Relaxed structures: Cu10Sn3 with Pt on 4 of 20 Cu sites

The cell and atoms relaxed within their starting symmetry. The learned potential PET-MAD chose the sites of any additives.

The crystal (Cu16Pt4Sn6), relaxed in r2SCAN:
26
Lattice="7.3375 -0.0049 0.0047 -3.673 6.3637 -0.0113 0.0049 -0.0112 8.0579" pbc="T T T"
Cu 0.007 4.224 0.343
Pt 4.898 0.174 0.559
Pt 1.388 2.015 0.561
Pt 4.734 4.151 0.555
Sn -1.346 6.19 1.838
Sn -1.005 2.092 1.876
Sn 2.362 4.438 1.879
Cu 3.674 2.121 1.952
Cu 4.889 0.177 3.248
Cu 4.751 4.105 3.246
Cu 1.371 2.099 3.26
Cu 0.015 4.214 3.336
Cu 7.262 -0.004 4.014
Cu 3.696 2.157 4.499
Cu -1.105 2.261 4.544
Cu 2.267 4.258 4.545
Pt -1.206 6.215 4.519
Sn 5.056 0.127 5.871
Sn 1.265 1.911 5.897
Cu 0.017 4.209 5.858
Sn 4.683 4.276 5.877
Cu -1.117 2.253 7.171
Cu 2.27 4.246 7.173
Cu -1.136 6.164 7.216
Cu 3.674 2.097 7.325
Cu -3.664 6.349 7.632
